Relaxed structures from a DFT study of Mo((CH3)3CNH2)(NH) adsorbed on Mo/N-terminated β-Mo2N(001)

They can include metastable forms and reference structures, such as a clean host or a free molecule. Learned potentials proposed many of the starting structures, and made any amorphous part.

A slab (C4H12Mo73N38), relaxed in rev-vdW-DF2 with the first 72 atoms held:
127
Lattice="12.0037 0 0 -3.0009 9.0027 0 0 0 30" pbc="T T F"
Mo 1.511 1.5 6
Mo 7.512 1.5 6
Mo -1.49 4.501 6
Mo 4.511 4.501 6
Mo 1.51 7.502 6
Mo 7.512 7.502 6
N 0.01 0 6.094
N 6.012 0 6.094
N 3.011 3.001 6.094
N 9.013 3.001 6.094
N 0.01 6.002 6.094
N 6.012 6.002 6.094
Mo 4.511 1.5 6.189
Mo 10.513 1.5 6.189
Mo 1.511 4.501 6.189
Mo 7.512 4.501 6.189
Mo -1.49 7.502 6.189
Mo 4.511 7.502 6.189
Mo 3.011 0 7.997
Mo 9.013 0 7.997
Mo 0.01 3.001 7.997
Mo 6.012 3.001 7.997
Mo 3.011 6.002 7.997
Mo 9.013 6.002 7.997
N 1.511 1.5 8.091
N 7.512 1.5 8.091
N -1.49 4.501 8.091
N 4.511 4.501 8.091
N 1.51 7.502 8.091
N 7.512 7.502 8.091
Mo 0.01 0 8.185
Mo 6.012 0 8.185
Mo 3.011 3.001 8.185
Mo 9.013 3.001 8.185
Mo 0.01 6.002 8.185
Mo 6.012 6.002 8.185
Mo 4.511 1.5 9.993
Mo 10.513 1.5 9.993
Mo 1.511 4.501 9.993
Mo 7.512 4.501 9.993
Mo -1.49 7.502 9.993
Mo 4.511 7.502 9.993
N 3.011 0 10.088
N 9.013 0 10.088
N 0.01 3.001 10.088
N 6.012 3.001 10.088
N 3.011 6.002 10.088
N 9.013 6.002 10.088
Mo 1.511 1.5 10.182
Mo 7.512 1.5 10.182
Mo -1.49 4.501 10.182
Mo 4.511 4.501 10.182
Mo 1.51 7.502 10.182
Mo 7.512 7.502 10.182
Mo 0.01 0 11.99
Mo 6.012 0 11.99
Mo 3.011 3.001 11.99
Mo 9.013 3.001 11.99
Mo 0.01 6.002 11.99
Mo 6.012 6.002 11.99
N 4.511 1.5 12.084
N 10.513 1.5 12.084
N 1.511 4.501 12.084
N 7.512 4.501 12.084
N -1.49 7.502 12.084
N 4.511 7.502 12.084
Mo 3.011 0 12.178
Mo 9.013 0 12.178
Mo 0.01 3.001 12.178
Mo 6.012 3.001 12.178
Mo 3.011 6.002 12.178
Mo 9.013 6.002 12.178
N 3.007 3.006 14.047
N 9.01 3.017 14.031
N 6.013 0.008 14.053
Mo 1.507 1.507 14.086
Mo 7.517 1.51 14.146
N 0.014 5.997 14.066
N 5.993 6.017 14.053
Mo 7.559 7.506 14.145
N -2.987 9 14.052
Mo 10.533 1.541 14.231
Mo -1.473 4.466 14.171
Mo 4.499 4.497 14.16
Mo 7.494 4.531 14.242
Mo 4.43 7.444 14.226
Mo 1.526 7.489 14.162
Mo 4.51 1.502 14.255
Mo 1.528 4.518 14.265
Mo -1.517 7.497 14.27
Mo 3.085 3.033 16.05
Mo 6.006 3.005 15.991
Mo 3.005 6 15.989
Mo 6.004 6.009 16.042
Mo 8.995 6.006 16.008
Mo 0.033 8.978 15.976
Mo 6.007 9.001 16.034
Mo 11.923 0.089 16.14
Mo -0.036 2.849 16.096
Mo 9.082 3.087 16.106
Mo -0.014 6.025 16.057
Mo 2.94 8.997 16.055
N 1.632 1.485 16.153
N 7.434 1.514 16.264
N 7.523 7.443 16.319
N 4.524 4.543 16.352
N -1.455 4.562 16.351
N 1.512 7.467 16.357
N -0.339 1.394 17.845
Mo 9.732 1.438 17.812
H 0.392 1.486 18.556
H 7.261 1.266 18.744
N 8.101 1.441 19.323
H 4.136 7.906 19.431
H 5.909 7.853 19.414
H 8.015 2.418 19.635
C 5.035 8.092 20.041
C 8.088 0.536 20.526
H 10.258 0.573 20.696
H 5.93 0.705 20.793
H 5.016 7.409 20.903
C 9.373 0.803 21.31
C 6.853 0.865 21.372
H 9.436 1.857 21.627
H 6.872 1.913 21.71
H 9.407 0.174 22.211
H 6.812 0.222 22.263

A slab (C4H12Mo73N38), relaxed in rev-vdW-DF2 with the first 72 atoms held:
127
Lattice="12.0037 0 0 -3.0009 9.0027 0 0 0 30" pbc="T T F"
Mo 1.511 1.5 6
Mo 7.512 1.5 6
Mo -1.49 4.501 6
Mo 4.511 4.501 6
Mo 1.51 7.502 6
Mo 7.512 7.502 6
N 0.01 0 6.094
N 6.012 0 6.094
N 3.011 3.001 6.094
N 9.013 3.001 6.094
N 0.01 6.002 6.094
N 6.012 6.002 6.094
Mo 4.511 1.5 6.189
Mo 10.513 1.5 6.189
Mo 1.511 4.501 6.189
Mo 7.512 4.501 6.189
Mo -1.49 7.502 6.189
Mo 4.511 7.502 6.189
Mo 3.011 0 7.997
Mo 9.013 0 7.997
Mo 0.01 3.001 7.997
Mo 6.012 3.001 7.997
Mo 3.011 6.002 7.997
Mo 9.013 6.002 7.997
N 1.511 1.5 8.091
N 7.512 1.5 8.091
N -1.49 4.501 8.091
N 4.511 4.501 8.091
N 1.51 7.502 8.091
N 7.512 7.502 8.091
Mo 0.01 0 8.185
Mo 6.012 0 8.185
Mo 3.011 3.001 8.185
Mo 9.013 3.001 8.185
Mo 0.01 6.002 8.185
Mo 6.012 6.002 8.185
Mo 4.511 1.5 9.993
Mo 10.513 1.5 9.993
Mo 1.511 4.501 9.993
Mo 7.512 4.501 9.993
Mo -1.49 7.502 9.993
Mo 4.511 7.502 9.993
N 3.011 0 10.088
N 9.013 0 10.088
N 0.01 3.001 10.088
N 6.012 3.001 10.088
N 3.011 6.002 10.088
N 9.013 6.002 10.088
Mo 1.511 1.5 10.182
Mo 7.512 1.5 10.182
Mo -1.49 4.501 10.182
Mo 4.511 4.501 10.182
Mo 1.51 7.502 10.182
Mo 7.512 7.502 10.182
Mo 0.01 0 11.99
Mo 6.012 0 11.99
Mo 3.011 3.001 11.99
Mo 9.013 3.001 11.99
Mo 0.01 6.002 11.99
Mo 6.012 6.002 11.99
N 4.511 1.5 12.084
N 10.513 1.5 12.084
N 1.511 4.501 12.084
N 7.512 4.501 12.084
N -1.49 7.502 12.084
N 4.511 7.502 12.084
Mo 3.011 0 12.178
Mo 9.013 0 12.178
Mo 0.01 3.001 12.178
Mo 6.012 3.001 12.178
Mo 3.011 6.002 12.178
Mo 9.013 6.002 12.178
N 3.006 3.006 14.047
N 9.011 3.016 14.03
N 6.013 0.007 14.053
Mo 1.506 1.508 14.088
Mo 7.518 1.508 14.143
N 0.015 5.997 14.067
N 5.994 6.016 14.053
Mo 7.559 7.505 14.141
N -2.987 9 14.051
Mo 10.537 1.543 14.23
Mo -1.471 4.465 14.171
Mo 4.499 4.497 14.161
Mo 7.495 4.531 14.241
Mo 4.431 7.444 14.226
Mo 1.526 7.489 14.162
Mo 4.512 1.503 14.256
Mo 1.528 4.518 14.266
Mo -1.516 7.497 14.269
Mo 6.004 3.005 15.989
Mo 3.007 6.003 15.99
Mo 6.001 6.011 16.044
Mo 8.997 6.005 16.006
Mo 0.033 8.978 15.976
Mo 6.008 8.996 16.042
Mo 11.926 0.089 16.137
Mo -0.037 2.849 16.099
Mo 3.087 3.032 16.05
Mo 9.081 3.081 16.101
Mo -0.016 6.024 16.058
Mo 2.942 8.996 16.057
N 1.633 1.486 16.155
N 7.433 1.516 16.261
N 7.527 7.442 16.313
N 4.524 4.544 16.353
N -1.457 4.56 16.354
N 1.511 7.466 16.355
N -0.341 1.392 17.843
Mo 9.729 1.429 17.813
H 0.386 1.465 18.561
H 7.245 1.358 18.736
N 8.097 1.24 19.313
H 8.573 3.902 19.443
H 6.821 3.634 19.524
H 8.09 0.25 19.596
C 7.76 3.547 20.095
C 8.002 2.106 20.542
H 10.162 2.345 20.673
H 5.888 1.664 20.846
H 7.692 4.205 20.974
C 9.327 1.982 21.294
C 6.836 1.609 21.403
H 9.532 0.936 21.572
H 6.993 0.565 21.718
H 9.3 2.581 22.215
H 6.736 2.224 22.309

A slab (C4H12Mo73N38), relaxed in rev-vdW-DF2 with the first 72 atoms held:
127
Lattice="12.0037 0 0 -3.0009 9.0027 0 0 0 30" pbc="T T F"
Mo 1.511 1.5 6
Mo 7.512 1.5 6
Mo -1.49 4.501 6
Mo 4.511 4.501 6
Mo 1.51 7.502 6
Mo 7.512 7.502 6
N 0.01 0 6.094
N 6.012 0 6.094
N 3.011 3.001 6.094
N 9.013 3.001 6.094
N 0.01 6.002 6.094
N 6.012 6.002 6.094
Mo 4.511 1.5 6.189
Mo 10.513 1.5 6.189
Mo 1.511 4.501 6.189
Mo 7.512 4.501 6.189
Mo -1.49 7.502 6.189
Mo 4.511 7.502 6.189
Mo 3.011 0 7.997
Mo 9.013 0 7.997
Mo 0.01 3.001 7.997
Mo 6.012 3.001 7.997
Mo 3.011 6.002 7.997
Mo 9.013 6.002 7.997
N 1.511 1.5 8.091
N 7.512 1.5 8.091
N -1.49 4.501 8.091
N 4.511 4.501 8.091
N 1.51 7.502 8.091
N 7.512 7.502 8.091
Mo 0.01 0 8.185
Mo 6.012 0 8.185
Mo 3.011 3.001 8.185
Mo 9.013 3.001 8.185
Mo 0.01 6.002 8.185
Mo 6.012 6.002 8.185
Mo 4.511 1.5 9.993
Mo 10.513 1.5 9.993
Mo 1.511 4.501 9.993
Mo 7.512 4.501 9.993
Mo -1.49 7.502 9.993
Mo 4.511 7.502 9.993
N 3.011 0 10.088
N 9.013 0 10.088
N 0.01 3.001 10.088
N 6.012 3.001 10.088
N 3.011 6.002 10.088
N 9.013 6.002 10.088
Mo 1.511 1.5 10.182
Mo 7.512 1.5 10.182
Mo -1.49 4.501 10.182
Mo 4.511 4.501 10.182
Mo 1.51 7.502 10.182
Mo 7.512 7.502 10.182
Mo 0.01 0 11.99
Mo 6.012 0 11.99
Mo 3.011 3.001 11.99
Mo 9.013 3.001 11.99
Mo 0.01 6.002 11.99
Mo 6.012 6.002 11.99
N 4.511 1.5 12.084
N 10.513 1.5 12.084
N 1.511 4.501 12.084
N 7.512 4.501 12.084
N -1.49 7.502 12.084
N 4.511 7.502 12.084
Mo 3.011 0 12.178
Mo 9.013 0 12.178
Mo 0.01 3.001 12.178
Mo 6.012 3.001 12.178
Mo 3.011 6.002 12.178
Mo 9.013 6.002 12.178
N 3.008 3.016 14.032
N 9.008 3.006 14.047
N 0.01 0.007 14.052
Mo 1.514 1.51 14.147
Mo 7.509 1.507 14.086
N -0.009 6.017 14.052
N 6.016 5.996 14.066
Mo 1.559 7.504 14.144
N 3.015 9 14.052
Mo 4.533 1.541 14.231
Mo 1.491 4.53 14.241
Mo 4.53 4.465 14.172
Mo 10.501 4.496 14.161
Mo -1.572 7.443 14.226
Mo 7.527 7.489 14.161
Mo 10.512 1.502 14.256
Mo 7.529 4.517 14.266
Mo 4.485 7.497 14.269
Mo 0.006 3.004 15.991
Mo 9.086 3.033 16.05
Mo 0.002 6.008 16.041
Mo 2.994 6.005 16.008
Mo 9.007 6.001 15.989
Mo 0.006 9 16.029
Mo 6.034 8.977 15.976
Mo 5.921 0.09 16.14
Mo 5.964 2.849 16.095
Mo 3.079 3.087 16.107
Mo 5.987 6.025 16.057
Mo 8.943 8.996 16.055
N 7.634 1.486 16.154
N 1.434 1.514 16.265
N 1.521 7.442 16.319
N -1.477 4.542 16.352
N 4.547 4.561 16.351
N 7.513 7.467 16.356
Mo 3.73 1.43 17.81
N 5.662 1.384 17.847
H 6.393 1.489 18.557
H 1.282 1.102 18.743
N 2.106 1.339 19.324
H -1.52 7.701 19.375
H 0.245 7.869 19.448
H 1.946 2.305 19.641
C -0.682 7.992 20.029
C 2.163 0.428 20.521
H -0.006 0.305 20.706
H 4.301 0.756 20.77
H -0.657 7.306 20.889
C 0.864 0.585 21.319
C 3.372 0.854 21.354
H 0.729 1.624 21.657
H 3.28 1.9 21.686
H 3.46 0.219 22.247
H -2.123 8.94 22.208

A slab (C4H12Mo73N38), relaxed in rev-vdW-DF2 with the first 72 atoms held:
127
Lattice="12.0037 0 0 -3.0009 9.0027 0 0 0 30" pbc="T T F"
Mo 1.511 1.5 6
Mo 7.512 1.5 6
Mo -1.49 4.501 6
Mo 4.511 4.501 6
Mo 1.51 7.502 6
Mo 7.512 7.502 6
N 0.01 0 6.094
N 6.012 0 6.094
N 3.011 3.001 6.094
N 9.013 3.001 6.094
N 0.01 6.002 6.094
N 6.012 6.002 6.094
Mo 4.511 1.5 6.189
Mo 10.513 1.5 6.189
Mo 1.511 4.501 6.189
Mo 7.512 4.501 6.189
Mo -1.49 7.502 6.189
Mo 4.511 7.502 6.189
Mo 3.011 0 7.997
Mo 9.013 0 7.997
Mo 0.01 3.001 7.997
Mo 6.012 3.001 7.997
Mo 3.011 6.002 7.997
Mo 9.013 6.002 7.997
N 1.511 1.5 8.091
N 7.512 1.5 8.091
N -1.49 4.501 8.091
N 4.511 4.501 8.091
N 1.51 7.502 8.091
N 7.512 7.502 8.091
Mo 0.01 0 8.185
Mo 6.012 0 8.185
Mo 3.011 3.001 8.185
Mo 9.013 3.001 8.185
Mo 0.01 6.002 8.185
Mo 6.012 6.002 8.185
Mo 4.511 1.5 9.993
Mo 10.513 1.5 9.993
Mo 1.511 4.501 9.993
Mo 7.512 4.501 9.993
Mo -1.49 7.502 9.993
Mo 4.511 7.502 9.993
N 3.011 0 10.088
N 9.013 0 10.088
N 0.01 3.001 10.088
N 6.012 3.001 10.088
N 3.011 6.002 10.088
N 9.013 6.002 10.088
Mo 1.511 1.5 10.182
Mo 7.512 1.5 10.182
Mo -1.49 4.501 10.182
Mo 4.511 4.501 10.182
Mo 1.51 7.502 10.182
Mo 7.512 7.502 10.182
Mo 0.01 0 11.99
Mo 6.012 0 11.99
Mo 3.011 3.001 11.99
Mo 9.013 3.001 11.99
Mo 0.01 6.002 11.99
Mo 6.012 6.002 11.99
N 4.511 1.5 12.084
N 10.513 1.5 12.084
N 1.511 4.501 12.084
N 7.512 4.501 12.084
N -1.49 7.502 12.084
N 4.511 7.502 12.084
Mo 3.011 0 12.178
Mo 9.013 0 12.178
Mo 0.01 3.001 12.178
Mo 6.012 3.001 12.178
Mo 3.011 6.002 12.178
Mo 9.013 6.002 12.178
N 0.008 0.015 14.03
N 6.007 0.005 14.048
N 3.015 2.996 14.066
N 8.995 3.015 14.053
Mo -1.443 4.503 14.141
N 0.014 6 14.051
N 6.013 6.009 14.053
Mo 1.506 7.51 14.088
Mo 7.518 7.51 14.144
Mo 1.529 1.464 14.171
Mo 7.5 1.496 14.162
Mo 10.496 1.531 14.241
Mo 7.432 4.443 14.226
Mo 4.527 4.488 14.162
Mo -1.467 7.545 14.231
Mo 4.529 1.517 14.266
Mo 1.485 4.496 14.269
Mo 4.512 7.505 14.256
Mo 9.004 0.003 15.988
Mo -0.006 3.005 16.006
Mo 6.007 3.002 15.99
Mo 9.002 3.011 16.043
Mo 3.034 5.977 15.976
Mo 9.008 5.994 16.041
Mo 6.088 0.031 16.05
Mo 0.079 0.081 16.102
Mo 2.985 3.023 16.058
Mo 5.943 5.995 16.057
Mo -0.077 6.092 16.138
Mo -0.037 8.851 16.098
N 1.633 7.489 16.156
N -1.476 4.442 16.313
N 7.433 7.518 16.262
N 7.526 1.543 16.354
N 1.544 1.559 16.353
N 4.512 4.465 16.355
Mo -2.276 7.431 17.813
N -0.342 7.394 17.843
H 0.385 7.469 18.561
H 7.246 7.271 18.741
H 11.238 0.92 19.309
N 8.103 7.223 19.319
H 9.54 0.44 19.512
H 8.151 6.245 19.638
C 10.515 0.5 20.025
C 7.961 8.128 20.517
H -1.927 8.648 20.516
H 10.412 1.189 20.877
H 5.941 7.434 20.958
C -2.674 8.209 21.198
H -2.321 7.212 21.504
C 6.916 7.527 21.462
H 7.224 6.528 21.809
H -2.733 8.841 22.095
H 6.783 8.166 22.347

A slab (C4H12Mo73N38), relaxed in rev-vdW-DF2 with the first 72 atoms held:
127
Lattice="12.0037 0 0 -3.0009 9.0027 0 0 0 30" pbc="T T F"
Mo 1.511 1.5 6
Mo 7.512 1.5 6
Mo -1.49 4.501 6
Mo 4.511 4.501 6
Mo 1.51 7.502 6
Mo 7.512 7.502 6
N 0.01 0 6.094
N 6.012 0 6.094
N 3.011 3.001 6.094
N 9.013 3.001 6.094
N 0.01 6.002 6.094
N 6.012 6.002 6.094
Mo 4.511 1.5 6.189
Mo 10.513 1.5 6.189
Mo 1.511 4.501 6.189
Mo 7.512 4.501 6.189
Mo -1.49 7.502 6.189
Mo 4.511 7.502 6.189
Mo 3.011 0 7.997
Mo 9.013 0 7.997
Mo 0.01 3.001 7.997
Mo 6.012 3.001 7.997
Mo 3.011 6.002 7.997
Mo 9.013 6.002 7.997
N 1.511 1.5 8.091
N 7.512 1.5 8.091
N -1.49 4.501 8.091
N 4.511 4.501 8.091
N 1.51 7.502 8.091
N 7.512 7.502 8.091
Mo 0.01 0 8.185
Mo 6.012 0 8.185
Mo 3.011 3.001 8.185
Mo 9.013 3.001 8.185
Mo 0.01 6.002 8.185
Mo 6.012 6.002 8.185
Mo 4.511 1.5 9.993
Mo 10.513 1.5 9.993
Mo 1.511 4.501 9.993
Mo 7.512 4.501 9.993
Mo -1.49 7.502 9.993
Mo 4.511 7.502 9.993
N 3.011 0 10.088
N 9.013 0 10.088
N 0.01 3.001 10.088
N 6.012 3.001 10.088
N 3.011 6.002 10.088
N 9.013 6.002 10.088
Mo 1.511 1.5 10.182
Mo 7.512 1.5 10.182
Mo -1.49 4.501 10.182
Mo 4.511 4.501 10.182
Mo 1.51 7.502 10.182
Mo 7.512 7.502 10.182
Mo 0.01 0 11.99
Mo 6.012 0 11.99
Mo 3.011 3.001 11.99
Mo 9.013 3.001 11.99
Mo 0.01 6.002 11.99
Mo 6.012 6.002 11.99
N 4.511 1.5 12.084
N 10.513 1.5 12.084
N 1.511 4.501 12.084
N 7.512 4.501 12.084
N -1.49 7.502 12.084
N 4.511 7.502 12.084
Mo 3.011 0 12.178
Mo 9.013 0 12.178
Mo 0.01 3.001 12.178
Mo 6.012 3.001 12.178
Mo 3.011 6.002 12.178
Mo 9.013 6.002 12.178
N 0.006 6.007 14.047
N 6.009 6.018 14.032
N 5.993 0.015 14.052
Mo 7.56 1.503 14.144
N 3.012 3.009 14.053
N 9.017 2.998 14.052
Mo -1.494 4.508 14.086
Mo 4.515 4.511 14.147
N -2.987 8.997 14.066
Mo 4.43 1.442 14.226
Mo 1.526 1.487 14.161
Mo 7.533 4.542 14.231
Mo 1.498 7.497 14.16
Mo 4.493 7.531 14.242
Mo 7.53 7.466 14.171
Mo 10.487 1.495 14.27
Mo 1.509 4.503 14.256
Mo -1.473 7.519 14.266
Mo 6.004 0.006 16.041
Mo 8.995 0.004 16.008
Mo 0.033 2.975 15.976
Mo 6.007 2.999 16.032
Mo 0.084 6.034 16.05
Mo 3.006 6.005 15.991
Mo 0.004 9.001 15.989
Mo 11.989 0.023 16.057
Mo 2.941 2.995 16.055
Mo 8.923 3.09 16.14
Mo 8.966 5.849 16.096
Mo 6.08 6.087 16.107
N -1.369 4.486 16.153
N 7.523 1.44 16.318
N 4.434 4.515 16.265
N 1.512 1.465 16.357
N 1.524 7.543 16.352
N 7.548 7.562 16.351
Mo 6.731 4.433 17.811
N 8.664 4.388 17.846
H 9.395 4.488 18.557
H 4.27 4.201 18.749
N 5.108 4.384 19.328
H 4.235 1.812 19.379
H 6.008 1.817 19.379
H 5.001 5.353 19.66
C 5.122 2.016 20.001
C 5.12 3.455 20.513
H 7.287 3.567 20.692
H 2.957 3.54 20.773
H 5.117 1.318 20.851
C 6.393 3.751 21.308
C 3.871 3.723 21.359
H 6.416 4.798 21.649
H 3.85 4.765 21.716
H 3.851 3.062 22.237
H 6.446 3.103 22.194
